Relaxed surfaces of AlZr3Ag2 (P4/mmm)

Miller indices refer to the conventional cell with roughly a = 3.1 Å, c = 12.5 Å. A slab's termination, or an adsorbate's site, needn't be the most stable one. Unless it was free, the lattice is the bulk crystal's, which may come from another functional.

A (001) slab (2 Ag, 1 Al and 3 Zr atoms), relaxed in r2SCAN with the first 2 atoms held:
6
Lattice="3.0436 0 0 0 3.0436 0 0 0 25.4492" pbc="T T F"
Zr 1.522 1.522 11.552
Ag 0 0 13.706
Zr 1.522 1.522 7.523
Al 0 0 9.517
Zr 1.522 1.522 15.79
Ag 0 0 17.904

A (001) slab (2 Ag, 1 Al and 3 Zr atoms), relaxed in r2SCAN with the first 2 atoms held:
6
Lattice="3.0436 0 0 0 3.0436 0 0 0 25.4819" pbc="T T F"
Zr 1.522 1.522 11.776
Al 0 0 13.802
Zr 1.522 1.522 7.554
Ag 0 0 9.629
Zr 1.522 1.522 15.806
Ag 0 0 17.919

A (103) slab (10 Ag, 5 Al and 15 Zr atoms), relaxed in r2SCAN:
30
Lattice="3.0436 0 0 0 15.5633 0 0 0 24.9465" pbc="T T F"
Zr 1.522 0.707 7.571
Ag 0 3.35 7.57
Ag 0 8.596 7.602
Zr 1.522 11.275 7.583
Al 0 13.732 7.596
Zr 1.522 5.997 7.683
Ag 0 1.514 10.008
Zr 1.522 4.148 10.038
Al 0 11.967 9.987
Zr 1.522 14.483 10.011
Ag 0 6.765 10.069
Zr 1.522 9.441 10.057
Zr 1.522 12.723 12.441
Zr 1.522 2.425 12.473
Ag 0 5.036 12.469
Zr 1.522 7.69 12.505
Al 0 10.206 12.473
Ag 0 15.376 12.477
Zr 1.522 0.701 14.908
Ag 0 3.335 14.939
Zr 1.522 5.929 14.936
Zr 1.522 10.971 14.889
Ag 0 13.648 14.877
Al 0 8.445 14.96
Ag 0 11.816 17.345
Zr 1.522 14.416 17.263
Ag 0 1.5 17.376
Zr 1.522 4.142 17.375
Al 0 6.681 17.35
Zr 1.522 9.137 17.363

A (110) slab (10 Ag, 5 Al and 15 Zr atoms), relaxed in r2SCAN:
30
Lattice="4.3043 0 0 0 12.6033 0 0 0 23.6086" pbc="T T F"
Al 0 0 7.54
Zr 2.152 2.019 7.486
Zr 2.152 10.584 7.486
Ag 0 4.174 7.644
Zr 2.152 6.302 7.57
Ag 0 8.43 7.644
Al 2.152 0 9.575
Zr 0 2.003 9.649
Ag 2.152 4.179 9.63
Ag 2.152 8.425 9.63
Zr 0 10.6 9.649
Zr 0 6.302 9.66
Al 0 0 11.804
Zr 2.152 2.01 11.804
Ag 0 4.166 11.804
Zr 2.152 6.302 11.804
Ag 0 8.437 11.804
Zr 2.152 10.593 11.804
Zr 0 6.302 13.949
Al 2.152 0 14.034
Zr 0 2.003 13.96
Ag 2.152 4.179 13.979
Ag 2.152 8.425 13.979
Zr 0 10.6 13.96
Ag 0 4.174 15.965
Zr 2.152 6.302 16.038
Ag 0 8.43 15.965
Al 0 0 16.069
Zr 2.152 2.019 16.123
Zr 2.152 10.584 16.123

A (102) slab (20 Ag, 10 Al and 30 Zr atoms), relaxed in r2SCAN:
60
Lattice="3.0436 0 0 0 27.9928 0 0 0 28.7034" pbc="T T F"
Al 0 27.905 7.685
Zr 1.522 25.534 7.988
Zr 1.522 11.768 8.233
Ag 0 9.126 8.421
Ag 0 22.867 8.447
Zr 1.522 20.3 8.95
Zr 1.522 6.577 8.964
Ag 0 3.882 9.272
Ag 0 17.673 9.33
Zr 1.522 1.246 9.698
Zr 1.522 15.059 9.712
Al 0 26.702 10.205
Al 0 12.662 10.466
Zr 1.522 24.18 10.69
Zr 1.522 10.186 10.802
Ag 0 21.517 11.16
Ag 0 7.564 11.262
Zr 1.522 4.998 11.586
Zr 1.522 18.94 11.609
Ag 0 16.36 12.037
Ag 0 2.418 12.062
Zr 1.522 27.85 12.481
Zr 1.522 13.857 12.619
Al 0 25.368 12.913
Al 0 11.361 13.051
Zr 1.522 22.879 13.372
Zr 1.522 8.871 13.518
Ag 0 20.246 13.834
Ag 0 6.241 13.907
Zr 1.522 3.689 14.352
Zr 1.522 17.685 14.352
Ag 0 1.137 14.796
Ag 0 15.124 14.87
Zr 1.522 26.499 15.185
Zr 1.522 12.491 15.331
Al 0 24.01 15.652
Al 0 10.002 15.79
Zr 1.522 21.514 16.085
Zr 1.522 7.521 16.222
Ag 0 4.96 16.641
Ag 0 19.011 16.666
Zr 1.522 2.38 17.117
Zr 1.522 16.43 17.095
Ag 0 27.807 17.441
Ag 0 13.854 17.544
Zr 1.522 25.185 17.902
Zr 1.522 11.19 18.013
Al 0 22.709 18.237
Al 0 8.669 18.498
Zr 1.522 6.131 19.006
Zr 1.522 20.312 18.992
Ag 0 3.496 19.432
Ag 0 17.698 19.373
Zr 1.522 0.801 19.739
Zr 1.522 15.07 19.754
Ag 0 12.503 20.257
Ag 0 26.245 20.282
Zr 1.522 23.602 20.471
Zr 1.522 9.836 20.716
Al 0 7.466 21.018
